Relaxed structures from a DFT study of CH3CHC adsorbed on Ru(10-15)

They can include metastable forms and reference structures, such as a clean host or a free molecule. Learned potentials proposed many of the starting structures, and made any amorphous part.

A slab (C3H4Ru80), relaxed in rev-vdW-DF2 with the first 40 atoms held:
87
Lattice="12.5651 0 0 -1.1695 10.7792 0 0 0 25" pbc="T T F"
Ru 6.883 0.747 6
Ru 6.591 3.442 6
Ru 6.299 6.136 6
Ru 6.006 8.831 6
Ru 0.308 0.034 6.134
Ru 0.016 2.728 6.134
Ru -0.276 5.423 6.134
Ru -0.569 8.118 6.134
Ru 4.544 1.856 6.803
Ru 4.252 4.551 6.803
Ru 3.96 7.246 6.803
Ru 3.667 9.941 6.803
Ru 10.535 1.143 6.937
Ru 10.242 3.838 6.937
Ru 9.95 6.533 6.937
Ru 9.657 9.227 6.937
Ru 2.498 0.271 7.607
Ru 2.205 2.966 7.607
Ru 1.913 5.661 7.607
Ru 1.621 8.355 7.607
Ru 8.196 2.252 7.741
Ru 7.903 4.947 7.741
Ru 7.611 7.642 7.741
Ru 7.318 10.337 7.741
Ru 0.159 1.381 8.411
Ru -0.134 4.075 8.411
Ru -0.426 6.77 8.411
Ru -0.718 9.465 8.411
Ru 6.149 0.667 8.544
Ru 5.857 3.362 8.544
Ru 5.564 6.057 8.544
Ru 5.272 8.752 8.544
Ru 10.385 2.49 9.214
Ru 10.092 5.185 9.214
Ru 9.8 7.88 9.214
Ru 9.508 10.574 9.214
Ru 3.81 1.777 9.348
Ru 3.518 4.471 9.348
Ru 3.225 7.166 9.348
Ru 2.933 9.861 9.348
Ru 8.346 0.906 10.005
Ru 8.047 3.6 10.013
Ru 7.742 6.292 9.996
Ru 7.46 8.993 10.013
Ru 1.766 0.192 10.117
Ru 1.479 2.888 10.114
Ru 1.182 5.585 10.118
Ru 0.889 8.28 10.117
Ru 5.995 2.007 10.799
Ru 5.717 4.719 10.803
Ru 5.423 7.398 10.804
Ru 5.116 10.109 10.796
Ru 11.966 1.299 10.943
Ru 11.677 4.001 10.948
Ru 11.407 6.686 10.936
Ru 11.098 9.367 10.952
Ru 3.927 0.429 11.64
Ru 3.644 3.117 11.645
Ru 3.339 5.815 11.643
Ru 9.624 2.412 11.74
Ru 9.362 5.05 11.739
Ru 9.047 7.856 11.723
Ru 3.048 8.508 11.652
Ru 8.749 10.491 11.733
Ru 1.573 1.538 12.326
Ru 1.293 4.225 12.329
Ru 0.999 6.93 12.327
Ru 0.714 9.636 12.333
Ru 7.558 0.823 12.472
Ru 7.24 3.479 12.479
Ru 6.645 8.937 12.476
Ru 6.962 6.214 12.601
Ru 11.899 2.657 13.087
Ru 11.646 5.327 13.13
Ru 11.032 10.751 13.083
Ru 5.314 1.937 13.237
Ru 5.024 4.635 13.233
C 8.907 6.43 13.179
Ru 4.732 7.332 13.236
Ru 11.285 8.013 13.164
Ru 4.431 10.027 13.232
C 9.912 6.595 14.217
H 10.223 5.636 14.728
H 10.632 8.684 14.846
C 9.94 7.774 15.157
H 8.959 8.27 15.22
H 10.328 7.507 16.148

A slab (C3H4Ru80), relaxed in rev-vdW-DF2 with the first 40 atoms held:
87
Lattice="12.5651 0 0 -1.1695 10.7792 0 0 0 25" pbc="T T F"
Ru 6.883 0.747 6
Ru 6.591 3.442 6
Ru 6.299 6.136 6
Ru 6.006 8.831 6
Ru 0.308 0.034 6.134
Ru 0.016 2.728 6.134
Ru -0.276 5.423 6.134
Ru -0.569 8.118 6.134
Ru 4.544 1.856 6.803
Ru 4.252 4.551 6.803
Ru 3.96 7.246 6.803
Ru 3.667 9.941 6.803
Ru 10.535 1.143 6.937
Ru 10.242 3.838 6.937
Ru 9.95 6.533 6.937
Ru 9.657 9.227 6.937
Ru 2.498 0.271 7.607
Ru 2.205 2.966 7.607
Ru 1.913 5.661 7.607
Ru 1.621 8.355 7.607
Ru 8.196 2.252 7.741
Ru 7.903 4.947 7.741
Ru 7.611 7.642 7.741
Ru 7.318 10.337 7.741
Ru 0.159 1.381 8.411
Ru -0.134 4.075 8.411
Ru -0.426 6.77 8.411
Ru -0.718 9.465 8.411
Ru 6.149 0.667 8.544
Ru 5.857 3.362 8.544
Ru 5.564 6.057 8.544
Ru 5.272 8.752 8.544
Ru 10.385 2.49 9.214
Ru 10.092 5.185 9.214
Ru 9.8 7.88 9.214
Ru 9.508 10.574 9.214
Ru 3.81 1.777 9.348
Ru 3.518 4.471 9.348
Ru 3.225 7.166 9.348
Ru 2.933 9.861 9.348
Ru 8.346 0.908 10.007
Ru 8.049 3.6 10.012
Ru 7.741 6.292 9.992
Ru 7.458 8.994 10.012
Ru 1.767 0.193 10.114
Ru 1.478 2.89 10.116
Ru 1.182 5.583 10.117
Ru 0.889 8.282 10.115
Ru 5.993 2.006 10.799
Ru 5.716 4.718 10.805
Ru 5.423 7.398 10.802
Ru 5.119 10.107 10.796
Ru 11.967 1.292 10.939
Ru 11.679 4 10.949
Ru 11.398 6.686 10.944
Ru 11.098 9.369 10.951
Ru 3.927 0.43 11.643
Ru 3.643 3.117 11.645
Ru 3.342 5.813 11.644
Ru 3.052 8.508 11.649
Ru 9.623 2.413 11.739
Ru 9.369 5.053 11.745
Ru 9.054 7.856 11.721
Ru 8.75 10.492 11.739
Ru 1.571 1.534 12.324
Ru 1.283 4.228 12.336
Ru 1.001 6.934 12.323
Ru 0.725 9.643 12.331
Ru 7.557 0.821 12.473
Ru 7.239 3.478 12.478
Ru 6.649 8.935 12.475
Ru 6.967 6.215 12.601
Ru 11.891 2.634 13.09
Ru 11.652 5.352 13.134
Ru 11.304 7.985 13.127
Ru 11.024 10.742 13.087
Ru 5.315 1.938 13.237
Ru 5.027 4.636 13.234
C 8.909 6.422 13.178
Ru 4.735 7.332 13.234
Ru 4.433 10.027 13.232
C 9.878 6.728 14.227
H 10.408 5.746 14.592
H 8.827 8.332 15.221
C 9.421 7.448 15.493
H 8.788 6.785 16.108
H 10.277 7.768 16.107

A slab (C3H4Ru80), relaxed in rev-vdW-DF2 with the first 40 atoms held:
87
Lattice="12.5651 0 0 -1.1695 10.7792 0 0 0 25" pbc="T T F"
Ru 6.883 0.747 6
Ru 6.591 3.442 6
Ru 6.299 6.136 6
Ru 6.006 8.831 6
Ru 0.308 0.034 6.134
Ru 0.016 2.728 6.134
Ru -0.276 5.423 6.134
Ru -0.569 8.118 6.134
Ru 4.544 1.856 6.803
Ru 4.252 4.551 6.803
Ru 3.96 7.246 6.803
Ru 3.667 9.941 6.803
Ru 10.535 1.143 6.937
Ru 10.242 3.838 6.937
Ru 9.95 6.533 6.937
Ru 9.657 9.227 6.937
Ru 2.498 0.271 7.607
Ru 2.205 2.966 7.607
Ru 1.913 5.661 7.607
Ru 1.621 8.355 7.607
Ru 8.196 2.252 7.741
Ru 7.903 4.947 7.741
Ru 7.611 7.642 7.741
Ru 7.318 10.337 7.741
Ru 0.159 1.381 8.411
Ru -0.134 4.075 8.411
Ru -0.426 6.77 8.411
Ru -0.718 9.465 8.411
Ru 6.149 0.667 8.544
Ru 5.857 3.362 8.544
Ru 5.564 6.057 8.544
Ru 5.272 8.752 8.544
Ru 10.385 2.49 9.214
Ru 10.092 5.185 9.214
Ru 9.8 7.88 9.214
Ru 9.508 10.574 9.214
Ru 3.81 1.777 9.348
Ru 3.518 4.471 9.348
Ru 3.225 7.166 9.348
Ru 2.933 9.861 9.348
Ru 8.35 0.905 10.01
Ru 8.049 3.597 10.003
Ru 7.752 6.296 10.003
Ru 7.472 8.989 10.013
Ru 1.764 0.197 10.11
Ru 1.472 2.885 10.114
Ru 1.182 5.582 10.119
Ru 0.893 8.279 10.118
Ru 6.001 2.015 10.798
Ru 5.71 4.71 10.799
Ru 5.417 7.404 10.798
Ru 5.124 10.099 10.797
Ru 11.962 1.294 10.943
Ru 11.678 4.008 10.949
Ru 11.405 6.682 10.916
Ru 11.099 9.387 10.941
Ru 3.929 0.429 11.641
Ru 3.635 3.115 11.641
Ru 3.334 5.816 11.648
Ru 3.045 8.507 11.648
Ru 9.628 2.417 11.737
Ru 9.347 5.114 11.746
Ru 8.75 10.494 11.741
Ru 9.03 7.785 11.806
Ru 1.565 1.536 12.33
Ru 1.307 4.215 12.331
Ru 0.994 6.924 12.335
Ru 0.738 9.645 12.316
Ru 7.552 0.82 12.472
Ru 7.243 3.506 12.476
Ru 6.939 6.206 12.486
Ru 6.66 8.909 12.475
Ru 11.892 2.651 13.092
Ru 11.613 5.36 13.136
Ru 11.277 8.049 13.075
Ru 11.032 10.731 13.087
Ru 5.319 1.938 13.232
Ru 5.012 4.629 13.227
Ru 4.721 7.333 13.231
Ru 4.438 10.025 13.232
C 9.777 6.498 13.351
C 9.994 5.87 14.61
H 9.424 4.961 14.843
H 11.031 7.554 15.544
C 10.47 6.642 15.822
H 9.602 6.965 16.425
H 11.121 6.032 16.466

A slab (C3H4Ru80), relaxed in rev-vdW-DF2 with the first 40 atoms held:
87
Lattice="12.5651 0 0 -1.1695 10.7792 0 0 0 25" pbc="T T F"
Ru 6.883 0.747 6
Ru 6.591 3.442 6
Ru 6.299 6.136 6
Ru 6.006 8.831 6
Ru 0.308 0.034 6.134
Ru 0.016 2.728 6.134
Ru -0.276 5.423 6.134
Ru -0.569 8.118 6.134
Ru 4.544 1.856 6.803
Ru 4.252 4.551 6.803
Ru 3.96 7.246 6.803
Ru 3.667 9.941 6.803
Ru 10.535 1.143 6.937
Ru 10.242 3.838 6.937
Ru 9.95 6.533 6.937
Ru 9.657 9.227 6.937
Ru 2.498 0.271 7.607
Ru 2.205 2.966 7.607
Ru 1.913 5.661 7.607
Ru 1.621 8.355 7.607
Ru 8.196 2.252 7.741
Ru 7.903 4.947 7.741
Ru 7.611 7.642 7.741
Ru 7.318 10.337 7.741
Ru 0.159 1.381 8.411
Ru -0.134 4.075 8.411
Ru -0.426 6.77 8.411
Ru -0.718 9.465 8.411
Ru 6.149 0.667 8.544
Ru 5.857 3.362 8.544
Ru 5.564 6.057 8.544
Ru 5.272 8.752 8.544
Ru 10.385 2.49 9.214
Ru 10.092 5.185 9.214
Ru 9.8 7.88 9.214
Ru 9.508 10.574 9.214
Ru 3.81 1.777 9.348
Ru 3.518 4.471 9.348
Ru 3.225 7.166 9.348
Ru 2.933 9.861 9.348
Ru 8.346 0.905 10.004
Ru 8.045 3.596 10.013
Ru 7.742 6.295 9.997
Ru 7.463 8.99 10.012
Ru 1.769 0.19 10.114
Ru 1.478 2.885 10.118
Ru 1.183 5.577 10.118
Ru 0.889 8.271 10.117
Ru 5.995 2.005 10.799
Ru 5.717 4.717 10.803
Ru 5.423 7.397 10.803
Ru 5.116 10.105 10.797
Ru 11.966 1.298 10.943
Ru 11.406 6.694 10.935
Ru 11.095 9.375 10.948
Ru 11.678 4.01 10.952
Ru 3.932 0.429 11.639
Ru 3.639 3.117 11.645
Ru 3.338 5.818 11.649
Ru 3.048 8.512 11.647
Ru 9.627 2.409 11.732
Ru 9.351 5.047 11.723
Ru 9.058 7.854 11.739
Ru 8.748 10.487 11.74
Ru 1.574 1.531 12.326
Ru 1.303 4.21 12.332
Ru 1 6.918 12.327
Ru 0.708 9.62 12.329
Ru 7.559 0.819 12.473
Ru 7.238 3.477 12.477
Ru 6.646 8.935 12.477
Ru 6.964 6.207 12.602
Ru 11.913 2.644 13.083
Ru 11.346 8.073 13.13
Ru 11.023 10.736 13.086
Ru 5.314 1.937 13.237
Ru 5.024 4.635 13.233
Ru 11.573 5.373 13.164
C 8.91 6.41 13.18
Ru 4.731 7.331 13.235
Ru 4.433 10.025 13.233
C 9.927 6.454 14.219
H 10.031 7.455 14.734
H 11.067 4.558 14.835
H 9.345 4.609 15.207
C 10.2 5.3 15.152
H 10.52 5.634 16.147

A slab (C3H4Ru80), relaxed in rev-vdW-DF2 with the first 40 atoms held:
87
Lattice="12.5651 0 0 -1.1695 10.7792 0 0 0 25" pbc="T T F"
Ru 6.883 0.747 6
Ru 6.591 3.442 6
Ru 6.299 6.136 6
Ru 6.006 8.831 6
Ru 0.308 0.034 6.134
Ru 0.016 2.728 6.134
Ru -0.276 5.423 6.134
Ru -0.569 8.118 6.134
Ru 4.544 1.856 6.803
Ru 4.252 4.551 6.803
Ru 3.96 7.246 6.803
Ru 3.667 9.941 6.803
Ru 10.535 1.143 6.937
Ru 10.242 3.838 6.937
Ru 9.95 6.533 6.937
Ru 9.657 9.227 6.937
Ru 2.498 0.271 7.607
Ru 2.205 2.966 7.607
Ru 1.913 5.661 7.607
Ru 1.621 8.355 7.607
Ru 8.196 2.252 7.741
Ru 7.903 4.947 7.741
Ru 7.611 7.642 7.741
Ru 7.318 10.337 7.741
Ru 0.159 1.381 8.411
Ru -0.134 4.075 8.411
Ru -0.426 6.77 8.411
Ru -0.718 9.465 8.411
Ru 6.149 0.667 8.544
Ru 5.857 3.362 8.544
Ru 5.564 6.057 8.544
Ru 5.272 8.752 8.544
Ru 10.385 2.49 9.214
Ru 10.092 5.185 9.214
Ru 9.8 7.88 9.214
Ru 9.508 10.574 9.214
Ru 3.81 1.777 9.348
Ru 3.518 4.471 9.348
Ru 3.225 7.166 9.348
Ru 2.933 9.861 9.348
Ru 8.349 0.906 10.01
Ru 8.057 3.603 10.013
Ru 7.752 6.293 10.003
Ru 7.466 8.992 10.005
Ru 1.764 0.191 10.112
Ru 1.474 2.88 10.11
Ru 1.183 5.578 10.117
Ru 0.891 8.274 10.119
Ru 6 2.015 10.799
Ru 5.71 4.709 10.797
Ru 5.415 7.407 10.8
Ru 5.126 10.101 10.796
Ru 11.962 1.301 10.944
Ru 11.683 3.99 10.941
Ru 11.401 6.7 10.917
Ru 11.096 9.371 10.948
Ru 3.931 0.432 11.636
Ru 3.63 3.114 11.645
Ru 3.332 5.822 11.644
Ru 9.627 2.405 11.741
Ru 9.057 7.788 11.75
Ru 3.044 8.509 11.651
Ru 8.755 10.487 11.733
Ru 9.316 5.115 11.807
Ru 1.568 1.53 12.329
Ru 1.328 4.207 12.316
Ru 0.994 6.924 12.334
Ru 0.718 9.634 12.329
Ru 7.551 0.822 12.473
Ru 7.244 3.508 12.475
Ru 6.936 6.203 12.484
Ru 6.657 8.913 12.476
Ru 11.907 2.665 13.088
Ru 11.565 5.339 13.074
Ru 11.332 8.029 13.141
Ru 11.021 10.744 13.094
Ru 5.317 1.941 13.234
Ru 5.011 4.63 13.228
Ru 4.718 7.334 13.231
Ru 4.437 10.027 13.228
C 9.774 6.534 13.358
C 9.931 7.133 14.641
H 8.384 8.652 14.611
C 8.938 8.034 15.335
H 10.564 6.579 15.361
H 8.207 7.424 15.898
H 9.441 8.7 16.053
